Relaxed structures from a DFT study of these cases:
- trimethoxy(propyl)silane adsorbed on amorphous WO3 with 4.1 OH per nm² (a model of tungsten's native oxide)
- the reaction O-H* + Si(nPr)(OMe)3 → O-Si(nPr)(OMe)2* + MeOH (Si(nPr)(OMe)3 = trimethoxy(propyl)silane) on amorphous WO3 with 4.1 OH per nm² (a model of tungsten's native oxide)
- the reaction Si(nPr)(OMe)3 → Si(nPr)(OMe)2* + OMe* (Si(nPr)(OMe)3 = trimethoxy(propyl)silane) on amorphous WO3 with 4.1 OH per nm² (a model of tungsten's native oxide)

They can include metastable forms and reference structures, such as a clean host or a free molecule. Learned potentials proposed many of the starting structures, and made any amorphous part.

A slab (C6H22O78SiW24), relaxed in r2SCAN+rVV10 with the first 41 atoms held:
131
Lattice="13 0 0 -6.5 11.2583 0 0 0 35" pbc="T T F"
O 9.265 6.312 6
O 4.03 7.802 6.834
O 5.082 1.396 6.901
O 6.802 7.093 6.996
W 8.525 6.497 7.505
O 9.619 2.319 7.848
W 5.19 7.299 7.954
O -4.59 11.031 8.09
O 8.461 4.839 8.161
O -3.351 7.589 8.39
W 5.209 1.922 8.495
O -0.436 8.037 8.541
O 4.078 3.421 8.591
O 6.772 2.964 8.651
O 0 2.267 8.779
O 4.562 5.848 8.786
O 1.914 5.646 9.039
W 8.707 3.062 9.056
O 5.324 8.605 9.173
O 6.236 0.538 9.312
O -2.498 9.728 9.434
O 3.776 1.086 9.534
O 7.17 6.813 9.628
W -1.751 8.041 9.59
W 3.144 4.679 9.686
W -3.952 10.958 9.659
O -5.116 9.355 10.006
O -2.032 6.262 10.066
O 8.383 1.628 10.191
O 9.856 3.882 10.182
O 2.038 3.284 10.321
W 0.402 2.379 10.408
O 1.269 0.734 10.642
O -0.513 4.042 10.75
W 6.707 8.163 10.662
W 7.045 0.512 11.014
O 11.819 1.503 11.228
O 2.555 7.682 11.188
O 1.342 10.29 11.179
O 3.686 5.254 11.291
O -0.996 8.367 11.286
O 5.679 9.818 11.317
W -1.94 4.94 11.459
O 5.289 7.278 11.633
O -3.477 10.364 11.732
O 5.376 0.206 11.759
O 9.287 5.781 12.063
O 7.761 7.915 12.204
W 5.113 11.231 12.206
O -0.981 6.101 12.437
W 3.59 7.041 12.36
O 7.286 1.645 12.523
O 3.465 10.968 12.721
O 3.179 1.587 12.752
O 0.66 2.836 12.845
O 10.617 3.739 12.792
W 3.873 0.05 12.972
W -0.669 8.142 13.163
W 8.767 6.889 13.387
O -2.656 7.723 13.419
O 1.056 8.629 13.356
O 2.386 6.004 13.473
O 3.624 8.447 13.558
O -1.266 9.707 13.647
O 6.112 11.252 13.649
O 7.291 5.902 14.038
O 4.671 5.856 14.089
O 5.305 0.94 14.274
W 6.783 1.919 14.327
O 6.074 3.514 14.265
O 8.625 2.901 14.416
W 2.424 9.762 14.443
O 1.427 11.212 14.433
W 0.749 3.235 14.53
O -3.67 10.627 14.453
O 10.939 1.77 14.733
O 2.629 3.495 14.724
W 10.166 3.725 14.719
O 9.727 5.476 14.659
O -0.878 4.047 14.776
O -0.554 7.151 14.831
O -4.703 8.251 14.844
H -1.353 6.62 14.979
W 3.111 5.308 15.096
O 3.995 10.451 15.329
W 6.122 5.472 15.431
H 0.509 5.781 15.419
O 0.472 1.743 15.469
O 1.133 5.029 15.546
W 11.801 0.479 15.634
O 1.859 8.958 15.861
W -4.552 9.781 15.854
O 6.751 10.351 16.003
O 7.063 1.837 16.217
O 4.481 4.666 16.166
O 2.906 6.724 16.226
H 2.355 7.563 16.191
H -0.95 9.946 16.176
O 6.131 6.941 16.281
H 7.262 3.493 16.575
O 10.217 3.565 16.582
O 7.202 4.484 16.568
H 9.016 6.714 16.567
H 6.421 1.303 16.759
O -3.757 11.096 16.948
H 10.561 2.808 17.084
O 11.488 0.962 17.245
H 3.757 2.776 17.184
C -0.705 10.214 17.207
O -4.136 8.652 17.285
H 0.376 10.207 17.323
O 5.325 0.288 17.488
C -4.008 7.259 17.511
H -1.148 9.498 17.902
Si 3.782 0.523 18.014
H 2.287 2.388 18.043
C 3.381 2.317 18.105
H 8.137 6.918 18.095
H -3.082 7.084 18.062
H 5.855 3.554 18.521
C 3.902 3.085 19.326
H 3.533 4.114 19.281
C 5.422 3.1 19.415
O -2.82 10.983 19.43
H 5.827 2.09 19.511
H -4.674 10.045 19.498
C -4.065 10.741 20.079
H 1.874 0.411 20.225
H 3.486 2.646 20.239
H 5.761 3.676 20.277
H -3.854 10.305 21.054

A slab (H6O75W24), relaxed in r2SCAN+rVV10 with the first 41 atoms held:
105
Lattice="13 0 0 -6.5 11.2583 0 0 0 35" pbc="T T F"
O 9.265 6.312 6
O 4.03 7.802 6.834
O 5.082 1.396 6.901
O 6.802 7.093 6.996
W 8.525 6.497 7.505
O 9.619 2.319 7.848
W 5.19 7.299 7.954
O -4.59 11.031 8.09
O 8.461 4.839 8.161
O -3.351 7.589 8.39
W 5.209 1.922 8.495
O -0.436 8.037 8.542
O 4.078 3.421 8.591
O 6.772 2.964 8.651
O 0 2.267 8.779
O 4.562 5.848 8.786
O 1.914 5.646 9.039
W 8.707 3.062 9.056
O 5.324 8.605 9.173
O 6.236 0.538 9.312
O -2.498 9.728 9.434
O 3.776 1.086 9.534
O 7.17 6.813 9.628
W -1.751 8.041 9.59
W 3.144 4.679 9.686
W -3.952 10.958 9.659
O -5.116 9.355 10.006
O -2.032 6.262 10.066
O 8.383 1.628 10.191
O 9.856 3.882 10.182
O 2.038 3.284 10.321
W 0.402 2.379 10.408
O 1.269 0.734 10.642
O -0.513 4.042 10.75
W 6.707 8.163 10.662
W 7.045 0.512 11.014
O 11.819 1.503 11.228
O 2.555 7.682 11.188
O 1.342 10.29 11.179
O 3.686 5.254 11.292
O -0.996 8.367 11.286
O 5.67 9.828 11.294
W -1.923 4.924 11.466
O 5.269 7.297 11.635
O 5.382 0.147 11.747
O -3.494 10.374 11.778
O 9.202 5.7 12.021
O 7.714 7.942 12.236
W 5.122 11.23 12.212
O -0.991 6.118 12.432
W 3.573 7.04 12.377
O 7.244 1.658 12.516
O 3.243 1.658 12.604
O 3.467 10.985 12.722
O 0.586 2.675 12.831
O 10.646 3.784 12.79
W 3.895 0.127 12.941
O -2.725 7.736 13.236
W -0.709 8.171 13.165
W 8.755 6.832 13.301
O 1.025 8.78 13.312
O 2.312 6.062 13.513
O 3.596 8.462 13.562
O -1.37 9.679 13.735
O 6.124 11.183 13.653
O 7.264 5.905 14.032
O 4.618 5.849 14.067
O 5.303 0.94 14.22
W 6.796 1.92 14.333
O 6.093 3.512 14.341
O 8.643 2.856 14.387
O 2.587 3.553 14.392
W 2.363 9.786 14.389
O 7.959 0.053 14.465
W 0.747 3.135 14.505
O -3.7 10.881 14.521
O -0.753 4.14 14.743
O 9.776 5.533 14.662
H -0.763 6.196 14.677
O -0.566 7.149 14.739
O 11.039 1.765 14.753
W 10.252 3.486 14.804
O -4.601 8.103 14.951
W 3.034 5.277 15.09
O 3.998 10.464 15.312
W 6.063 5.527 15.408
O 0.513 1.659 15.477
H -3.326 5.845 15.572
W -4.546 9.744 15.648
W 11.859 0.352 15.714
O 1.825 9.029 15.835
O 1.344 4.57 16.012
O 4.416 4.675 16.134
H 2.203 7.573 16.129
O 6.771 10.335 16.096
O 7.032 1.84 16.236
O 2.72 6.718 16.16
O 6.032 7.021 16.21
O 10.159 3.737 16.492
H 0.734 5.16 16.471
H 7.242 3.617 16.648
O 7.138 4.591 16.595
H 7.49 1.112 16.669
O -3.633 9.647 17.072
O 11.487 0.819 17.296

A slab (C5H18O77SiW24), relaxed in r2SCAN+rVV10 with the first 41 atoms held:
125
Lattice="13 0 0 -6.5 11.2583 0 0 0 35" pbc="T T F"
O 9.265 6.312 6
O 4.03 7.802 6.834
O 5.082 1.396 6.901
O 6.802 7.093 6.996
W 8.525 6.497 7.505
O 9.619 2.319 7.848
W 5.19 7.299 7.954
O -4.59 11.031 8.09
O 8.461 4.839 8.161
O -3.351 7.589 8.39
W 5.209 1.922 8.495
O -0.436 8.037 8.542
O 4.078 3.421 8.591
O 6.772 2.964 8.651
O 0 2.267 8.779
O 4.562 5.848 8.786
O 1.914 5.646 9.039
W 8.707 3.062 9.056
O 5.324 8.605 9.173
O 6.236 0.538 9.312
O -2.498 9.728 9.434
O 3.776 1.086 9.534
O 7.17 6.813 9.628
W -1.751 8.041 9.59
W 3.144 4.679 9.686
W -3.952 10.958 9.659
O -5.116 9.355 10.006
O -2.032 6.262 10.066
O 8.383 1.628 10.191
O 9.856 3.882 10.182
O 2.038 3.284 10.321
W 0.402 2.379 10.408
O 1.269 0.734 10.642
O -0.513 4.042 10.75
W 6.707 8.163 10.662
W 7.045 0.512 11.014
O 11.819 1.503 11.228
O 2.555 7.682 11.188
O 1.342 10.29 11.179
O 3.686 5.254 11.292
O -0.996 8.367 11.286
O 5.669 9.83 11.301
W -1.929 4.945 11.44
O 5.259 7.306 11.641
O 5.393 0.159 11.759
O -3.485 10.371 11.771
O 9.23 5.717 11.986
O 7.733 7.87 12.198
W 5.109 11.234 12.206
O -0.997 6.105 12.426
W 3.571 7.052 12.384
O 7.275 1.668 12.524
O 3.243 1.667 12.564
O 3.449 11.004 12.711
O 0.566 2.658 12.788
O 10.628 3.743 12.784
W 3.878 0.139 12.936
W -0.706 8.193 13.175
W 8.782 6.787 13.346
O -2.71 7.714 13.3
O 1.016 8.812 13.304
O 2.295 6.109 13.527
O 3.591 8.49 13.561
O -1.382 9.695 13.741
O 6.105 11.204 13.653
O 7.242 5.904 14.046
O 4.598 5.858 14.08
O 5.288 0.962 14.213
W 6.793 1.903 14.328
O 6.121 3.509 14.34
O 2.563 3.599 14.271
W 2.376 9.809 14.402
O 7.936 0.063 14.473
O 8.687 2.884 14.485
W 0.744 3.151 14.455
O 9.709 5.461 14.547
O -3.733 10.934 14.498
O 11.06 1.862 14.726
W 10.23 3.706 14.691
O -0.731 4.21 14.679
H -0.679 6.206 14.709
O -0.519 7.168 14.735
O -4.693 8.174 14.874
W 3.004 5.281 15.088
O 3.962 10.531 15.315
W 6.047 5.519 15.416
O 0.543 1.691 15.46
W -4.626 9.798 15.603
W 11.811 0.475 15.667
O 1.822 9.029 15.829
O 1.377 4.486 16.009
O 4.385 4.651 16.117
H 2.159 7.548 16.138
O 6.713 10.405 16.072
O 6.999 1.823 16.239
O 2.684 6.701 16.186
O 6.013 7 16.24
O 10.371 3.777 16.539
H 7.147 3.576 16.649
O 7.084 4.555 16.622
H 7.444 1.08 16.66
H 0.724 4.833 16.65
H -2.784 6.859 16.682
O -3.72 9.673 17.034
O 11.477 0.95 17.268
H -1.211 6.951 17.51
C -2.291 6.861 17.657
O -0.438 4.208 17.935
H 8.972 1.934 18.016
Si -2.085 4.19 18.054
H -2.645 7.715 18.228
O -2.615 5.678 18.385
H 0.291 2.339 18.499
H 1.45 3.685 18.533
C 0.422 3.394 18.744
H 8.173 3.27 18.826
C 8.887 2.454 18.975
C 10.265 3.026 19.327
H 10.969 2.201 19.464
H 7.382 1.097 19.764
H 0.22 3.553 19.804
C 8.363 1.494 20.033
H 9.045 0.65 20.162
H 10.215 3.568 20.279
H 8.264 1.994 20.999

A slab (C5H18O77SiW24), relaxed in r2SCAN+rVV10 with the first 41 atoms held:
125
Lattice="13 0 0 -6.5 11.2583 0 0 0 35" pbc="T T F"
O 9.265 6.312 6
O 4.03 7.802 6.834
O 5.082 1.396 6.901
O 6.802 7.093 6.996
W 8.525 6.497 7.505
O 9.619 2.319 7.848
W 5.19 7.299 7.954
O -4.59 11.031 8.09
O 8.461 4.839 8.161
O -3.351 7.589 8.39
W 5.209 1.922 8.495
O -0.436 8.037 8.542
O 4.078 3.421 8.591
O 6.772 2.964 8.651
O 0 2.267 8.779
O 4.562 5.848 8.786
O 1.914 5.646 9.039
W 8.707 3.062 9.056
O 5.324 8.605 9.173
O 6.236 0.538 9.312
O -2.498 9.728 9.434
O 3.776 1.086 9.534
O 7.17 6.813 9.628
W -1.751 8.041 9.59
W 3.144 4.679 9.686
W -3.952 10.958 9.659
O -5.116 9.355 10.006
O -2.032 6.262 10.066
O 8.383 1.628 10.191
O 9.856 3.882 10.182
O 2.038 3.284 10.321
W 0.402 2.379 10.408
O 1.269 0.734 10.642
O -0.513 4.042 10.75
W 6.707 8.163 10.662
W 7.045 0.512 11.014
O 11.819 1.503 11.228
O 2.555 7.682 11.188
O 1.342 10.29 11.179
O 3.686 5.254 11.292
O -0.996 8.367 11.286
O 5.673 9.827 11.306
W -1.93 4.946 11.439
O 5.254 7.305 11.641
O 5.395 0.164 11.758
O -3.486 10.383 11.771
O 9.228 5.718 11.981
O 7.726 7.866 12.198
W 5.102 11.232 12.203
O -1.004 6.104 12.434
W 3.569 7.044 12.382
O 7.278 1.667 12.531
O 3.262 1.684 12.556
O 3.444 10.995 12.706
O 0.603 2.659 12.787
O 10.61 3.74 12.778
W 3.88 0.15 12.934
W -0.716 8.198 13.176
W 8.782 6.784 13.344
O -2.717 7.725 13.286
O 1.009 8.801 13.307
O 2.298 6.072 13.519
O 3.576 8.471 13.571
O -1.387 9.708 13.728
O 6.087 11.221 13.655
O 7.243 5.899 14.045
O 4.598 5.85 14.081
O 5.293 0.96 14.223
W 6.798 1.902 14.335
O 2.593 3.55 14.348
O 6.114 3.503 14.35
W 2.37 9.798 14.41
O 7.941 0.058 14.474
O 8.68 2.906 14.495
W 0.754 3.144 14.46
O 9.719 5.476 14.539
O -3.739 10.951 14.492
O -0.748 4.168 14.642
W 10.234 3.712 14.685
O 11.01 1.852 14.783
H -0.78 6.259 14.806
O -0.552 7.203 14.756
O -4.695 8.181 14.864
W 3.001 5.27 15.094
O 3.958 10.499 15.31
W 6.043 5.517 15.412
O 0.507 1.695 15.468
W -4.623 9.804 15.592
W 11.794 0.458 15.682
O 1.797 9.023 15.835
O 1.304 4.553 15.96
O 4.384 4.661 16.13
H 2.165 7.548 16.129
O 6.715 10.398 16.063
O 7.033 1.824 16.245
O 2.692 6.704 16.184
O 6.024 7 16.237
H 0.584 5.043 16.436
O 10.407 3.858 16.54
O 7.084 4.558 16.62
H 7.525 1.103 16.65
H 7.155 3.579 16.657
H -3.181 7.011 17.003
O -3.712 9.67 17.02
O 11.458 0.869 17.294
O -0.775 5.591 17.271
H -0.314 7.598 17.281
H 8.247 6.547 17.697
Si -2.002 4.641 17.874
C -3.705 6.74 17.925
C -0.327 6.763 17.981
H 0.679 6.587 18.364
O -3.134 5.581 18.536
H -3.632 7.573 18.623
H -0.694 2.771 18.678
H -0.996 6.994 18.811
H 9.867 2.118 18.942
C -1.435 3.436 19.136
C 10.427 2.605 19.746
H -0.909 3.987 19.925
H 11.608 0.85 20.192
H 9.727 3.272 20.256
C 10.943 1.545 20.709
H 10.125 0.969 21.145
H 11.505 2.002 21.527

A slab (C6H22O78SiW24), relaxed in r2SCAN+rVV10 with the first 41 atoms held:
131
Lattice="13 0 0 -6.5 11.2583 0 0 0 35" pbc="T T F"
O 9.265 6.312 6
O 4.03 7.802 6.834
O 5.083 1.396 6.901
O 6.802 7.093 6.996
W 8.525 6.497 7.505
O 9.619 2.319 7.848
W 5.19 7.299 7.954
O -4.59 11.031 8.09
O 8.461 4.839 8.161
O -3.351 7.589 8.39
W 5.209 1.922 8.495
O -0.436 8.037 8.541
O 4.078 3.421 8.591
O 6.772 2.964 8.651
O 0 2.267 8.779
O 4.562 5.848 8.786
O 1.914 5.646 9.039
W 8.707 3.062 9.056
O 5.324 8.605 9.173
O 6.236 0.538 9.312
O -2.498 9.727 9.434
O 3.776 1.086 9.534
O 7.17 6.813 9.628
W -1.751 8.041 9.59
W 3.143 4.679 9.686
W -3.952 10.958 9.659
O -5.116 9.355 10.006
O -2.032 6.262 10.066
O 8.383 1.628 10.191
O 9.856 3.882 10.182
O 2.038 3.284 10.321
W 0.402 2.379 10.408
O 1.269 0.734 10.642
W 6.707 8.163 10.662
O -0.513 4.042 10.75
W 7.045 0.512 11.014
O 11.819 1.503 11.228
O 2.555 7.682 11.188
O 1.342 10.29 11.179
O 3.686 5.254 11.291
O -0.996 8.367 11.286
O 5.689 9.83 11.322
W -1.933 4.934 11.45
O 5.278 7.29 11.638
O 5.369 0.185 11.744
O -3.501 10.401 11.79
O 9.243 5.732 12.033
O 7.75 7.882 12.194
W 5.122 11.235 12.224
O -1.006 6.111 12.437
W 3.581 7.04 12.365
O 7.265 1.648 12.508
O 3.238 1.681 12.667
O 3.473 10.958 12.725
O 10.644 3.741 12.778
O 0.645 2.835 12.862
W 3.889 0.14 12.967
W -0.714 8.154 13.172
W 8.743 6.807 13.365
O -2.713 7.691 13.429
O 1.006 8.654 13.36
O 2.385 5.995 13.466
O 3.589 8.444 13.575
O -1.364 9.691 13.664
O 6.12 11.225 13.672
O 4.664 5.844 14.109
O 7.264 5.862 14.05
O 5.323 0.929 14.229
W 6.806 1.915 14.332
O 8.626 2.93 14.301
O 6.069 3.497 14.333
W 2.399 9.766 14.446
O 1.426 11.235 14.424
W 0.724 3.254 14.543
O -3.694 10.896 14.561
O 10.936 1.774 14.663
O 2.608 3.492 14.743
W 10.155 3.721 14.7
O 9.705 5.473 14.654
O -0.9 4.072 14.79
O -0.572 7.144 14.824
O 8.179 8.205 14.824
H -1.385 6.655 15.027
W 3.105 5.304 15.104
O 3.958 10.467 15.35
H 0.495 5.813 15.357
O 0.431 1.779 15.502
O 1.116 5.06 15.512
W 6.111 5.453 15.476
W -4.685 9.794 15.618
W 11.75 0.508 15.659
O 1.817 8.975 15.861
O 6.685 10.479 16.1
O 7.165 1.853 16.173
O 4.457 4.66 16.194
O 2.897 6.732 16.224
H 2.315 7.544 16.188
H 4.057 1.822 16.288
O 6.116 6.934 16.301
O 10.145 3.499 16.547
H 7.289 3.493 16.606
O 7.192 4.479 16.613
H 7.281 1.053 16.788
H -0.748 8.522 16.806
O 4.822 0.088 17.059
H 10.535 2.76 17.052
O -3.861 9.533 17.079
O 11.341 1.066 17.229
C 4.194 1.347 17.259
H -0.137 6.077 17.593
H 3.214 1.204 17.727
O 0.79 11.196 17.805
H 4.793 2.009 17.891
C -0.84 8.751 17.873
H -1.862 8.465 18.15
H 2.55 10.16 18.144
Si -0.719 10.573 18.113
H 1.179 8.113 18.308
H 9.072 0.632 18.545
C -0.126 6.432 18.625
C 1.975 10.98 18.577
C 0.169 7.926 18.682
H -1.104 6.21 19.058
H 0.624 5.852 19.167
H 1.719 10.754 19.613
H 0.171 8.252 19.729
H -3.056 10.592 19.745
O -1.005 10.997 19.667
C -2.154 10.524 20.361
H -2.021 9.482 20.667
H -2.288 11.138 21.251
